Relaxed structures: Fm-3m Ni(100) on P42/nmc ZrO2(100)

6 cells of Ni(100) on 2 of ZrO2(100), with [001] along [010]; the film is strained by +3.7% and +0.0% in the plane and −2.0% along its normal. The learned potential PET-MAD placed the film on the substrate, for up to three pairs of terminations. DFT then relaxed up to 6 Å on each side of the interface, with the rest of the substrate held and the rest of the film rigid, and the same atoms of each slab alone.

The interface (Ni42O44Zr22), relaxed in r2SCAN+rVV10:
108
Lattice="3.5958 0 0 0 10.4024 0 0 0 44.8" pbc="T T F"
O 1.797 0.977 7.26
O 1.797 3.429 7.315
O 1.797 6.178 7.26
O 1.797 8.63 7.315
Zr 0 2.107 7.6
Zr 0 7.309 7.6
Zr 1.799 4.759 8.865
Zr 1.799 9.96 8.865
O 0.001 0.749 9.119
O 0.001 5.95 9.119
O 3.594 3.389 9.152
O 3.594 8.59 9.152
O 1.795 4.185 10.929
O 1.795 9.386 10.929
O 1.799 1.598 11.084
Zr 0.003 2.546 11.087
O 1.799 6.799 11.084
Zr 0.003 7.747 11.087
Zr 1.798 0 12.771
O 0 1.041 12.771
O 0 3.642 12.771
Zr 1.798 5.201 12.771
O 0 6.242 12.771
O 0 8.843 12.771
O 1.798 1.56 14.569
Zr 0 2.601 14.569
O 1.798 4.16 14.569
O 1.798 6.761 14.569
Zr 0 7.802 14.569
O 1.798 9.361 14.569
Zr 1.798 0 16.367
O 0 1.041 16.367
O 0 3.642 16.367
Zr 1.798 5.201 16.367
O 0 6.242 16.367
O 0 8.843 16.367
O 1.798 1.56 18.165
Zr 0 2.601 18.165
O 1.798 4.16 18.165
O 1.798 6.761 18.165
Zr 0 7.802 18.165
O 1.798 9.361 18.165
Zr 1.798 0 19.963
O 0 1.041 19.963
O 0 3.642 19.963
Zr 1.798 5.201 19.963
O 0 6.242 19.963
O 0 8.843 19.963
O 1.782 1.569 21.694
Zr 3.584 2.546 21.682
O 1.813 6.771 21.694
Zr 0.011 7.747 21.682
O 1.754 4.164 21.772
O 1.84 9.365 21.772
O 3.504 3.506 23.55
O 3.56 0.861 23.561
O 0.034 6.062 23.56
O 0.09 8.707 23.55
Zr 1.792 4.898 23.74
Zr 1.802 10.099 23.74
Zr 3.534 2.242 25.177
Zr 0.06 7.443 25.178
O 1.678 1.056 25.444
O 1.629 3.615 25.397
O 1.916 6.257 25.442
O 1.964 8.816 25.396
Ni 0.933 0.465 27.309
Ni 0.95 3.854 27.298
Ni 2.652 5.669 27.309
Ni 2.636 9.053 27.298
Ni 2.737 2.152 27.596
Ni 0.848 7.353 27.599
Ni 2.719 0.358 29.072
Ni 0.9 2.144 29.107
Ni 2.723 3.928 29.068
Ni 0.866 5.559 29.073
Ni 2.684 7.345 29.108
Ni 0.862 9.13 29.069
Ni 0.897 0.405 30.785
Ni 2.689 2.137 30.774
Ni 0.9 3.867 30.785
Ni 2.688 5.605 30.785
Ni 0.896 7.338 30.775
Ni 2.685 9.069 30.786
Ni 2.691 0.402 32.477
Ni 0.893 2.136 32.477
Ni 2.691 3.87 32.477
Ni 0.893 5.603 32.477
Ni 2.691 7.337 32.477
Ni 0.893 9.071 32.477
Ni 0.893 0.402 34.177
Ni 2.691 2.136 34.177
Ni 0.893 3.87 34.177
Ni 2.691 5.603 34.177
Ni 0.893 7.337 34.177
Ni 2.691 9.071 34.177
Ni 2.691 0.402 35.877
Ni 0.893 2.136 35.877
Ni 2.691 3.87 35.877
Ni 0.893 5.603 35.877
Ni 2.691 7.337 35.877
Ni 0.893 9.071 35.877
Ni 0.893 0.402 37.578
Ni 2.691 2.136 37.578
Ni 0.893 3.87 37.578
Ni 2.691 5.603 37.578
Ni 0.893 7.337 37.578
Ni 2.691 9.071 37.578

The strained slab of Fm-3m Ni(100) alone (Ni42), relaxed in r2SCAN+rVV10:
42
Lattice="3.5958 0 0 0 10.4024 0 0 0 24" pbc="T T F"
Ni 0.891 0.329 6.951
Ni 2.689 2.062 6.951
Ni 0.891 3.796 6.951
Ni 2.689 5.53 6.951
Ni 0.891 7.263 6.951
Ni 2.689 8.997 6.951
Ni 2.689 0.329 8.582
Ni 0.891 2.062 8.582
Ni 2.689 3.796 8.582
Ni 0.891 5.53 8.582
Ni 2.689 7.263 8.582
Ni 0.891 8.997 8.582
Ni 0.891 0.329 10.3
Ni 2.689 2.062 10.3
Ni 0.891 3.796 10.3
Ni 2.689 5.53 10.3
Ni 0.891 7.263 10.3
Ni 2.689 8.997 10.3
Ni 2.689 0.329 12
Ni 0.891 2.062 12
Ni 2.689 3.796 12
Ni 0.891 5.53 12
Ni 2.689 7.263 12
Ni 0.891 8.997 12
Ni 0.891 0.329 13.7
Ni 2.689 2.062 13.7
Ni 0.891 3.796 13.7
Ni 2.689 5.53 13.7
Ni 0.891 7.263 13.7
Ni 2.689 8.997 13.7
Ni 2.689 0.329 15.4
Ni 0.891 2.062 15.4
Ni 2.689 3.796 15.4
Ni 0.891 5.53 15.4
Ni 2.689 7.263 15.4
Ni 0.891 8.997 15.4
Ni 0.891 0.329 17.1
Ni 2.689 2.062 17.1
Ni 0.891 3.796 17.1
Ni 2.689 5.53 17.1
Ni 0.891 7.263 17.1
Ni 2.689 8.997 17.1
